Relaxed structures from a DFT study of a regular O atom near the interface of amorphous Al2O3 on amorphous InGaZn4O7

They can include metastable forms and reference structures, such as a clean host or a free molecule. Learned potentials proposed many of the starting structures, and made any amorphous part.

A reaction's end (Al52Ga11HIn11O155Zn44, charge +1), relaxed in r2SCAN:
274
Lattice="11 0 0 0 11 0 0 0 25.5228" pbc="T T T"
Al 3.627 1.347 0.05
Zn 3.55 4.368 0.054
Zn 0.561 1.318 0.22
O 5.503 3.863 0.178
O 8.58 7.752 0.194
Al 10.695 4.559 0.355
Zn 2.255 6.971 0.405
Zn 5.101 8.64 0.415
Ga 6.65 0.498 0.522
Zn 10.532 7.893 0.451
O 7.019 9.73 0.596
In 7.584 5.816 0.69
O 3.216 8.838 0.805
Zn 8.622 2.307 1.425
O 2.997 5.583 1.444
O 6.025 7.196 1.447
O 3.945 1.88 1.705
O 10.425 1.552 1.84
O 6.876 1.369 2.127
O 7.76 3.981 2.074
O 10.858 4.457 2.146
O 0.884 7.596 2.09
In 7.757 8.45 2.141
In 5.699 3.191 2.28
Zn 4.468 6.51 2.383
Zn 1.355 5.686 2.582
O 8.708 6.595 2.577
Zn 2.367 8.898 2.646
Zn 10.722 10.893 2.808
O 9.549 9.358 2.974
O 1.676 10.679 3.045
Ga 3.052 0.951 3.054
Zn 0.337 2.768 3.176
O 4.881 4.874 3.329
Zn 10.494 7.674 3.525
In 8.948 4.811 3.648
O 3.807 7.902 3.62
O 6.96 9.582 3.671
Zn 6.327 0.609 3.845
O 2.163 2.428 3.815
O 4.414 10.974 3.805
O 5.467 2.499 4.397
O 1.954 5.461 4.445
Zn 5.256 8.969 4.444
Ga 8.661 10.017 4.62
O 10.206 3.366 4.716
In 3.434 3.844 4.663
O 10.296 0.169 4.802
Zn 5.742 5.77 4.833
O 0.946 8.382 4.831
O 9.96 6.314 5.045
Zn 2.619 7.291 5.069
Zn 1.046 10.334 5.211
O 7.566 5.02 5.275
O 7.677 0.444 5.358
O 6.367 7.397 5.573
Zn 4.333 0.579 5.67
In 0.384 4.832 5.749
O 8.933 8.651 5.832
Zn 9.441 1.59 5.902
Ga 8.141 6.866 5.915
O 4.65 4.676 6.09
O 2.478 0.28 6.159
In 6.457 3.257 6.171
O 5.042 9.778 6.211
In 10.785 7.968 6.584
O 1.85 3.594 6.655
O 3.287 7.728 6.818
Zn 6.649 10.803 6.905
O 5.425 1.474 7.046
Zn 1.533 1.67 6.987
O 8.212 2.486 7.132
Zn 5.383 8.16 7.238
Zn 2.9 9.625 7.349
O 0.593 6.181 7.423
O 0.822 9.525 7.428
O 10.729 1.511 7.579
O 8.729 6.87 7.737
Zn 4.683 5.133 7.965
O 6.247 4.048 8.207
Zn 2.367 6.815 8.206
O 6.766 9.607 8.415
Zn 9.706 2.883 8.522
Ga 1.978 3.851 8.509
O 5.583 6.769 8.542
Zn 4.24 1.208 8.556
Zn 0.07 10.857 8.593
Zn 6.995 2.348 8.757
Zn 7.291 5.637 8.836
O 2.589 2.155 8.914
Zn 10.228 5.739 8.899
O 3.872 10.32 8.911
O 3.12 5.136 9.125
In 8.365 8.502 9.137
O 8.788 4.481 9.324
O 0.393 4.028 9.39
O 9.524 10.161 9.656
O 2.373 7.739 9.839
O 5.687 1.423 9.921
Zn 5.688 10.238 10.04
O 8.559 2.057 10.064
O 1.175 0.004 10.224
O 10.401 7.175 10.201
O 7.513 7.087 10.415
Zn 5.517 7.309 10.391
In 2.845 9.635 10.657
Ga 8.546 0.376 10.783
In 2.148 1.728 10.976
Ga 1.046 7.29 10.989
Ga 8.413 3.705 11.07
Zn 3.472 5.154 11.151
O 4.751 8.863 11.246
O 6.601 3.937 11.342
Zn 0.379 4.408 11.333
Zn 10.793 10.032 11.338
O 7.157 10.378 11.318
Ga 5.423 2.501 11.365
O 3.73 3.245 11.604
Zn 8.963 6.962 11.714
O 3.479 0.345 11.797
O 9.588 4.969 11.809
O 4.914 6.165 11.947
O 1.674 5.789 11.994
O 1.158 8.83 11.986
O 0.704 2.679 12.144
O 9.753 0.421 12.166
O 9.322 8.655 12.625
Zn 6.455 5.339 12.753
O 8.455 2.705 12.901
Zn 4.7 7.868 12.971
Zn 7.678 9.601 12.997
O 5.638 1.653 13.107
Ga 10.157 1.976 13.085
Al 4.117 0.594 13.394
O 7.975 6.235 13.626
Zn 10.95 8.638 13.603
Zn 9.604 5.243 13.754
O 2.939 7.571 13.836
Zn 4.239 3.359 13.88
Al 1.913 6.109 13.872
Ga 7.08 2.462 14.102
Zn 1.519 2.736 14.139
O 0.148 6.704 14.142
O 6.301 8.322 14.116
O 3.164 1.743 14.232
O 6.125 4.11 14.324
O 2.682 4.524 14.277
O 4.208 10.038 14.297
O 10.599 3.808 14.385
O 0.113 1.327 14.456
O 7.167 10.64 14.595
O 1.148 9.702 14.713
Al 2.778 9.032 14.823
Al 7.549 7.32 14.976
Al 5.752 9.757 15.259
Al 0.306 0.028 15.535
O 7.756 1.906 15.754
O 9.119 7.773 15.839
Al 10.908 6.845 15.948
Al 8.077 0.194 15.966
O 1.705 6.179 15.954
O 9.661 10.423 15.951
O 4.567 3.255 16.143
Al 10.745 3.777 16.111
Al 5.884 4.78 16.059
H 2.28 6.981 16.065
Al 2.999 4.377 16.158
O 4.287 5.707 16.157
O 6.761 6.397 16.228
O 1.488 3.291 16.289
O 3.035 8.522 16.456
O 5.306 0.143 16.565
O 10.099 5.412 16.589
O 6.421 8.901 16.703
O 0.894 0.536 17.033
O 7.392 4.169 16.988
Al 9.708 9.002 17
Al 4.824 1.784 17.093
O 0.302 8.226 17.069
O 9.834 2.866 17.246
Al 1.608 1.987 17.539
Al 7.946 2.523 17.52
Al 8.588 5.325 17.583
O 7.725 0.036 17.728
Al 3.667 6.24 17.741
Al 6.461 7.441 17.818
Al 1.923 8.656 17.806
O 3.282 1.53 17.942
O 3.024 4.614 18
Al 6.08 10.242 17.989
O 6.155 2.337 18.189
O 5.171 6.433 18.575
O 7.848 6.602 18.564
O 2.512 7.211 18.618
O 9.448 9.429 18.694
O 2.225 10.03 18.835
O 1.083 2.884 18.965
O 8.764 1.904 19.108
Al 10.196 3.044 19.125
O 9.205 4.562 19.122
O 5.942 8.788 19.064
O 5.104 0.126 19.342
Al 8.931 0.143 19.259
Al 3.341 0.332 19.255
Al 2.493 4.091 19.599
Al 5.785 3.056 19.737
O 3.982 3.06 20.142
O 6.528 4.632 20.125
O 1.145 5.297 20.067
O 0.742 8.398 20.114
Al 10.008 8.49 20.074
Al 8.229 5.605 20.188
Al 5.272 5.858 20.24
O 10.677 0.255 20.263
Al 2.027 6.964 20.343
Al 1.188 10.14 20.419
O 9.376 6.97 20.499
Al 5.047 8.608 20.591
O 7.759 10.774 20.569
O 3.6 5.546 20.657
O 2.461 0.406 20.794
Al 6.115 0.307 20.89
O 10.514 3.038 20.965
O 3.319 8.305 20.989
O 5.962 2.037 21.167
O 5.899 7.154 21.247
Al 0.53 4.397 21.434
Al 10.747 1.431 21.678
O 9.533 9.172 21.655
O 5.307 9.948 21.68
Al 4.335 2.588 21.874
O 2.154 3.774 22.009
O 8.375 5.548 22.055
O 1.834 6.633 22.149
Al 9.042 7.293 22.222
Al 8.419 10.467 22.245
O 0.965 10.046 22.355
O 9.236 1.119 22.526
Al 3.278 5.315 22.524
Al 2.364 0.298 22.585
O 3.991 1.112 22.773
O 4.728 4.067 22.819
Al 2.982 8.051 22.771
O 1.083 1.6 22.927
O 6.847 0.295 23.011
O 10.774 4.82 22.986
O 7.65 7.935 23.045
Al 5.987 7.218 23.14
O 4.22 6.805 23.173
O 10.452 7.491 23.302
O 7.55 3.367 23.413
Al 8.948 4.573 23.37
Al 10.637 9.304 23.395
Al 5.08 10.537 23.41
O 3.264 9.828 23.502
Al 7.904 1.647 23.561
Al 0.828 6.346 23.684
Al 1.646 3.242 23.76
O 8.989 9.945 23.912
Al 6.042 4.205 24.028
O 2.275 5.062 24.085
O 5.758 8.854 24.125
O 6.547 5.866 24.241
O 1.954 7.846 24.25
Al 7.726 8.892 24.585
O 3.038 2.719 24.729
Al 2.136 9.561 25.032
O 5.053 0.4 25.101
O 0.406 3.141 25.105
O 0.316 9.532 25.102
O 9.079 4.715 25.151
O 8.026 1.467 25.287
O 0.355 6.129 25.447
O 2.185 0.315 25.516

A reaction's end (Al52Ga11HIn11O155Zn44, charge +1), relaxed in r2SCAN:
274
Lattice="11 0 0 0 11 0 0 0 25.5228" pbc="T T T"
O 2.184 0.329 0.003
Al 3.626 1.362 0.047
Zn 3.568 4.396 0.052
Zn 0.558 1.336 0.202
O 5.519 3.898 0.177
O 8.564 7.76 0.185
Al 10.684 4.585 0.358
Zn 2.261 6.963 0.366
Zn 10.521 7.907 0.438
Zn 5.093 8.644 0.392
Ga 6.648 0.507 0.52
O 7.007 9.737 0.595
In 7.562 5.825 0.67
O 3.21 8.843 0.793
Zn 8.62 2.317 1.419
O 2.995 5.604 1.447
O 6.016 7.207 1.445
O 3.955 1.889 1.705
O 10.425 1.565 1.837
O 6.878 1.374 2.127
O 7.762 3.993 2.067
O 0.873 7.607 2.096
In 7.749 8.459 2.136
O 10.852 4.476 2.151
In 5.706 3.203 2.277
Zn 4.465 6.522 2.387
Zn 1.358 5.704 2.582
O 8.704 6.609 2.584
Zn 2.363 8.896 2.62
Zn 10.691 10.903 2.79
Ga 3.053 0.962 3.041
O 9.539 9.36 2.99
O 1.666 10.686 3.039
Zn 0.338 2.781 3.172
O 4.875 4.883 3.332
Zn 10.485 7.671 3.52
In 8.95 4.817 3.64
O 3.795 7.913 3.623
O 6.96 9.588 3.68
O 2.163 2.429 3.82
O 4.403 10.987 3.813
Zn 6.321 0.626 3.851
O 5.489 2.514 4.39
Zn 5.256 8.969 4.433
O 1.954 5.463 4.452
Ga 8.657 10.011 4.641
O 10.206 3.371 4.719
In 3.441 3.845 4.667
O 10.292 0.168 4.805
Zn 5.752 5.755 4.835
O 0.942 8.394 4.846
O 9.959 6.327 5.054
Zn 2.617 7.295 5.074
Zn 1.074 10.35 5.105
O 7.573 5.006 5.278
O 7.676 0.451 5.367
O 6.373 7.387 5.57
Zn 4.289 0.548 5.682
In 0.384 4.829 5.753
Zn 9.437 1.583 5.919
Ga 8.147 6.848 5.914
O 8.921 8.661 5.887
O 4.66 4.664 6.104
O 2.435 0.234 6.173
In 6.457 3.245 6.188
O 5.028 9.762 6.204
In 10.796 7.973 6.592
O 1.841 3.579 6.664
O 3.273 7.702 6.836
Zn 6.618 10.815 6.889
O 5.387 1.474 7.029
Zn 1.526 1.654 6.994
O 8.214 2.482 7.164
Zn 5.339 8.134 7.215
O 0.584 6.162 7.437
Zn 2.861 9.599 7.386
O 10.721 1.484 7.594
O 0.842 9.423 7.576
O 8.719 6.816 7.743
Zn 4.691 5.136 7.98
O 6.257 4.042 8.234
Zn 2.348 6.808 8.243
O 6.721 9.651 8.413
Ga 2 3.828 8.517
O 5.6 6.774 8.539
Zn 4.252 1.194 8.571
Zn 9.723 2.86 8.559
Zn 0.085 10.844 8.608
Zn 7.024 2.357 8.799
O 2.577 2.113 8.9
Zn 7.311 5.599 8.87
Zn 10.252 5.718 8.919
O 3.846 10.314 8.933
In 8.28 8.483 9.032
O 3.128 5.115 9.139
O 0.423 3.975 9.434
O 8.823 4.455 9.406
O 9.502 10.081 9.604
O 5.712 1.403 9.928
O 2.452 7.682 9.903
O 8.603 2.014 10.104
Zn 5.67 10.225 10.065
O 10.507 7.098 10.26
O 1.135 10.994 10.277
O 7.527 7.08 10.387
Zn 5.5 7.295 10.392
Ga 8.533 0.297 10.729
In 2.833 9.622 10.683
In 2.143 1.717 10.976
Ga 1.145 7.216 11.073
Ga 8.464 3.665 11.156
Zn 3.482 5.106 11.207
Zn 10.739 9.794 11.237
Zn 0.395 4.413 11.344
O 4.754 8.856 11.262
O 7.163 10.32 11.328
Ga 5.428 2.478 11.381
O 6.645 3.885 11.396
O 3.716 3.183 11.539
Zn 8.993 6.956 11.638
O 3.47 0.333 11.823
O 9.622 4.951 11.919
O 4.934 6.145 11.943
O 1.201 8.796 12.013
O 9.751 0.214 12.12
O 1.71 5.726 12.087
O 0.689 2.676 12.256
O 9.396 8.592 12.631
Zn 6.459 5.318 12.776
O 8.562 2.599 12.911
Ga 10.187 1.713 12.973
Zn 4.729 7.857 12.986
Zn 7.737 9.555 13.009
O 5.686 1.621 13.103
Al 4.19 0.518 13.391
O 7.91 6.297 13.632
Zn 0.024 8.657 13.656
H 0.011 3.749 13.785
Zn 9.647 5.619 13.793
O 2.997 7.542 13.879
Zn 4.354 3.279 14.049
Al 2.025 6.063 14.041
Ga 7.16 2.421 14.106
O 6.316 8.362 14.107
Zn 1.697 2.525 14.236
O 2.714 4.383 14.234
O 0.245 6.763 14.245
O 6.214 4.062 14.336
O 4.239 9.987 14.321
O 3.314 1.623 14.352
O 0.104 1.385 14.486
O 10.498 4.065 14.536
O 7.218 10.656 14.592
O 1.247 9.725 14.766
Al 2.849 8.956 14.92
Al 7.518 7.365 15.01
Al 5.788 9.784 15.26
Al 0.344 0.038 15.554
O 7.815 1.906 15.775
O 9.027 7.847 15.845
O 9.708 10.441 15.942
Al 8.115 0.193 15.984
O 4.335 5.703 16
O 1.796 5.965 15.974
Al 5.907 4.794 16.06
Al 0.212 6.771 16.073
O 4.603 3.267 16.162
Al 2.997 4.424 16.152
O 1.526 3.229 16.254
Al 10.858 3.901 16.258
O 6.779 6.403 16.252
O 5.341 0.173 16.555
O 3.164 8.439 16.565
O 10.145 5.508 16.696
O 6.381 8.912 16.698
O 0.921 0.543 17.049
O 7.423 4.192 16.974
O 0.351 8.264 17.04
Al 9.721 8.989 16.971
Al 4.852 1.796 17.107
O 9.873 2.932 17.254
Al 3.516 6.491 17.422
Al 7.978 2.569 17.521
Al 1.633 1.988 17.561
Al 8.561 5.394 17.59
O 7.744 0.008 17.729
Al 6.413 7.471 17.81
Al 1.938 8.69 17.833
O 3.303 1.543 17.949
O 3.06 4.732 17.936
Al 6.087 10.258 17.988
O 6.182 2.36 18.197
O 5.019 6.555 18.444
O 7.774 6.623 18.595
O 2.412 7.214 18.615
O 9.487 9.437 18.675
O 1.092 2.957 18.924
O 2.236 10.063 18.85
O 8.799 1.905 19.075
Al 10.195 3.086 19.131
O 9.155 4.58 19.133
O 5.962 8.828 19.077
Al 8.946 0.146 19.246
O 5.112 0.157 19.336
Al 3.352 0.362 19.276
Al 2.519 4.202 19.51
Al 5.751 3.102 19.723
O 3.95 3.107 20.111
O 6.453 4.699 20.067
O 1.128 5.309 20.07
Al 5.191 5.936 20.092
O 0.734 8.426 20.144
Al 10.006 8.51 20.075
Al 8.172 5.638 20.187
O 10.683 0.268 20.267
Al 2.016 6.977 20.335
Al 1.189 10.159 20.433
O 9.348 6.996 20.486
O 3.563 5.583 20.636
Al 5.038 8.649 20.581
O 7.765 10.811 20.564
O 2.455 0.439 20.806
Al 6.119 0.352 20.886
O 10.534 3.04 20.957
O 3.306 8.344 20.981
O 5.923 2.08 21.155
O 5.857 7.164 21.195
Al 0.562 4.386 21.434
Al 10.75 1.438 21.684
O 9.529 9.196 21.656
O 5.298 9.99 21.67
Al 4.278 2.636 21.856
O 2.177 3.78 22.048
O 8.36 5.564 22.049
O 1.827 6.651 22.146
Al 9.032 7.31 22.209
Al 8.412 10.49 22.239
O 0.956 10.078 22.37
O 9.237 1.136 22.532
Al 3.281 5.344 22.517
Al 2.357 0.33 22.597
O 3.974 1.155 22.782
O 4.715 4.095 22.819
Al 2.97 8.08 22.757
O 6.839 0.33 22.996
O 1.072 1.624 22.95
O 10.78 4.828 22.976
O 7.631 7.955 23.015
Al 5.974 7.229 23.095
O 4.209 6.839 23.163
O 10.435 7.506 23.3
O 7.551 3.387 23.408
Al 8.952 4.59 23.357
Al 10.621 9.323 23.391
Al 5.072 10.57 23.4
O 3.259 9.855 23.501
Al 7.901 1.668 23.559
Al 0.817 6.365 23.671
Al 1.646 3.273 23.78
O 8.968 9.958 23.91
Al 6.039 4.228 24.009
O 2.279 5.101 24.099
O 5.755 8.876 24.109
O 6.533 5.892 24.222
O 1.938 7.875 24.238
Al 7.704 8.898 24.569
O 3.028 2.746 24.757
Al 2.126 9.578 25.026
O 5.053 0.421 25.096
O 0.399 3.167 25.117
O 9.074 4.738 25.141
O 0.301 9.553 25.105
O 8.021 1.48 25.284
O 0.347 6.151 25.442

A reaction's end (Al52Ga11HIn11O155Zn44, charge +1), relaxed in HSE06:
274
Lattice="11 0 0 0 11 0 0 0 25.5228" pbc="T T T"
Al 3.631 1.357 0.025
Zn 3.579 4.393 0.038
Zn 0.567 1.351 0.171
O 5.525 3.889 0.164
O 8.572 7.772 0.176
Al 10.7 4.597 0.331
Zn 2.262 6.971 0.343
Zn 10.53 7.913 0.413
Zn 5.103 8.647 0.371
Ga 6.654 0.507 0.499
O 7.013 9.739 0.574
In 7.585 5.84 0.662
O 3.212 8.846 0.765
Zn 8.627 2.312 1.4
O 3.01 5.619 1.421
O 6.026 7.214 1.425
O 3.967 1.876 1.683
O 10.443 1.569 1.817
O 6.881 1.372 2.103
O 7.781 3.995 2.052
O 10.88 4.487 2.115
O 0.879 7.609 2.094
In 7.755 8.463 2.113
In 5.734 3.206 2.255
Zn 4.474 6.532 2.372
Zn 1.378 5.708 2.562
O 8.677 6.601 2.561
Zn 2.375 8.904 2.591
Zn 10.69 10.91 2.773
Ga 3.067 0.976 3.029
O 9.54 9.36 2.969
O 1.68 10.697 3.03
Zn 0.345 2.804 3.151
O 4.885 4.884 3.302
Zn 10.496 7.689 3.52
In 8.948 4.827 3.629
O 3.801 7.923 3.613
O 6.97 9.589 3.648
O 4.403 0.024 3.836
O 2.189 2.449 3.801
Zn 6.318 0.654 3.85
O 5.55 2.551 4.357
O 1.968 5.465 4.442
Zn 5.289 8.955 4.424
In 3.462 3.863 4.62
Ga 8.65 10.003 4.617
O 10.22 3.411 4.685
O 10.28 0.165 4.784
Zn 5.777 5.716 4.826
O 0.939 8.404 4.86
O 9.965 6.332 5.03
Zn 2.618 7.314 5.065
Zn 1.069 10.361 5.064
O 7.594 5.004 5.277
O 7.676 0.431 5.361
O 6.369 7.367 5.55
Zn 4.236 0.473 5.718
In 0.395 4.839 5.73
Zn 9.412 1.538 5.944
Ga 8.143 6.847 5.899
O 8.923 8.648 5.852
O 4.651 4.643 6.085
O 2.382 0.202 6.211
In 6.445 3.223 6.189
O 5.062 9.736 6.192
In 10.78 7.965 6.579
O 1.793 3.578 6.685
O 3.24 7.707 6.846
Zn 6.603 10.822 6.89
O 5.346 1.468 7.006
Zn 1.504 1.66 7.017
O 8.188 2.462 7.168
Zn 5.289 8.099 7.184
O 0.555 6.158 7.42
Zn 2.776 9.58 7.448
O 10.695 1.455 7.608
O 0.787 9.36 7.647
O 8.705 6.84 7.732
Zn 4.683 5.134 7.968
O 6.253 4.049 8.211
Zn 2.307 6.806 8.255
Ga 1.977 3.829 8.529
O 5.597 6.776 8.533
O 6.738 9.714 8.451
Zn 4.239 1.193 8.578
Zn 9.706 2.842 8.574
Zn 0.056 10.822 8.636
Zn 7.012 2.381 8.823
O 2.556 2.117 8.914
Zn 7.312 5.607 8.852
Zn 10.247 5.715 8.93
O 3.821 10.315 8.939
In 8.252 8.494 9.012
O 3.117 5.113 9.123
O 0.408 3.978 9.449
O 8.808 4.451 9.412
O 9.478 10.06 9.635
O 5.691 1.421 9.933
O 2.451 7.686 9.914
O 8.589 2.013 10.12
Zn 5.671 10.244 10.091
O 10.533 7.058 10.292
O 1.138 10.987 10.289
O 7.534 7.101 10.373
Zn 5.502 7.294 10.393
Ga 8.528 0.295 10.748
In 2.832 9.622 10.694
In 2.139 1.706 10.985
Ga 1.164 7.212 11.097
Ga 8.455 3.663 11.167
Zn 3.485 5.096 11.22
O 4.748 8.857 11.259
Zn 10.735 9.785 11.252
Ga 5.414 2.471 11.402
O 6.64 3.869 11.42
Zn 0.384 4.414 11.365
O 7.143 10.37 11.378
O 3.704 3.172 11.528
Zn 8.998 6.964 11.628
O 3.462 0.331 11.841
O 9.605 4.942 11.937
O 4.94 6.147 11.945
O 1.206 8.795 12.023
O 9.761 0.222 12.118
O 1.717 5.721 12.104
O 0.69 2.668 12.262
O 9.401 8.591 12.642
Zn 6.455 5.311 12.797
O 8.564 2.588 12.929
Ga 10.191 1.709 12.985
Zn 4.724 7.863 12.988
Zn 7.741 9.557 13.025
O 5.673 1.629 13.126
Al 4.182 0.516 13.407
O 7.903 6.302 13.65
Zn 0.035 8.646 13.67
H 10.996 3.74 13.802
Zn 9.637 5.616 13.813
O 2.997 7.542 13.898
Ga 7.165 2.417 14.121
Zn 4.358 3.261 14.1
Al 2.031 6.059 14.062
O 6.314 8.368 14.117
Zn 1.696 2.526 14.252
O 2.722 4.382 14.254
O 0.249 6.757 14.264
O 4.237 9.987 14.34
O 3.308 1.616 14.366
O 6.216 4.054 14.358
O 0.108 1.38 14.494
O 10.502 4.068 14.555
O 7.221 10.656 14.613
O 1.248 9.726 14.788
Al 2.847 8.954 14.938
Al 7.508 7.37 15.025
Al 5.791 9.786 15.27
Al 0.346 0.042 15.571
O 7.818 1.901 15.792
O 9.014 7.854 15.859
Al 8.113 0.19 16.003
O 4.337 5.696 16.015
O 1.798 5.959 15.989
O 9.711 10.445 15.956
Al 5.91 4.792 16.076
Al 0.222 6.77 16.086
O 4.609 3.263 16.189
Al 3.001 4.425 16.169
O 1.531 3.235 16.269
Al 10.871 3.915 16.274
O 6.769 6.403 16.261
O 5.349 0.174 16.569
O 3.158 8.43 16.578
O 10.149 5.516 16.708
O 6.374 8.909 16.705
O 7.428 4.196 16.981
O 0.348 8.261 17.048
Al 9.721 8.989 16.976
O 0.922 0.559 17.059
Al 4.863 1.792 17.131
O 9.877 2.956 17.265
Al 3.517 6.49 17.431
Al 7.987 2.577 17.527
Al 1.641 1.995 17.573
Al 8.57 5.387 17.603
O 7.748 10.994 17.741
Al 6.414 7.467 17.815
Al 1.933 8.682 17.843
O 3.065 4.734 17.948
O 3.308 1.54 17.961
Al 6.094 10.252 17.993
O 6.194 2.364 18.211
O 5.018 6.564 18.453
O 7.774 6.614 18.596
O 2.409 7.208 18.619
O 9.498 9.438 18.678
O 2.235 10.059 18.85
O 1.097 2.964 18.931
O 8.815 1.898 19.063
Al 10.201 3.087 19.133
O 9.156 4.579 19.145
O 5.973 8.826 19.081
Al 8.952 0.142 19.245
O 5.115 0.153 19.335
Al 3.357 0.35 19.275
Al 2.528 4.206 19.52
Al 5.755 3.108 19.73
O 3.959 3.114 20.116
O 6.454 4.704 20.071
O 1.137 5.308 20.074
Al 5.194 5.939 20.095
O 0.742 8.428 20.144
Al 10.014 8.514 20.076
Al 8.172 5.644 20.187
O 10.687 0.267 20.266
Al 2.027 6.973 20.336
Al 1.19 10.162 20.431
O 9.342 7.008 20.481
O 3.57 5.583 20.637
Al 5.05 8.648 20.579
O 7.773 10.816 20.562
O 2.458 0.435 20.799
Al 6.126 0.354 20.883
O 10.541 3.035 20.956
O 3.321 8.338 20.974
O 5.925 2.081 21.154
O 5.865 7.165 21.196
Al 0.57 4.38 21.429
Al 10.76 1.433 21.679
O 9.535 9.2 21.653
O 5.305 9.993 21.662
Al 4.284 2.638 21.856
O 2.186 3.781 22.039
O 8.369 5.57 22.043
O 1.841 6.651 22.138
Al 9.037 7.313 22.203
Al 8.422 10.497 22.232
O 0.956 10.092 22.363
O 9.247 1.138 22.528
Al 3.287 5.344 22.511
Al 2.362 0.333 22.588
Al 2.986 8.075 22.744
O 3.975 1.157 22.775
O 4.722 4.092 22.821
O 1.081 1.629 22.938
O 6.848 0.334 22.982
O 10.786 4.835 22.963
O 7.64 7.95 23.013
Al 5.984 7.227 23.09
O 4.22 6.835 23.159
Al 8.961 4.599 23.35
O 10.445 7.509 23.282
O 7.565 3.393 23.403
Al 10.627 9.323 23.374
Al 5.077 10.569 23.386
Al 7.907 1.672 23.543
O 3.266 9.855 23.48
Al 0.826 6.368 23.651
Al 1.655 3.28 23.766
O 8.974 9.959 23.898
Al 6.051 4.229 24.005
O 2.286 5.102 24.086
O 5.763 8.878 24.09
O 6.542 5.891 24.223
O 1.945 7.881 24.212
Al 7.71 8.901 24.556
O 3.021 2.745 24.755
Al 2.13 9.58 24.997
O 5.059 0.418 25.078
O 0.4 3.177 25.089
O 9.086 4.755 25.128
O 0.31 9.551 25.082
O 8.021 1.481 25.265
O 0.359 6.163 25.42
O 2.188 0.328 25.497
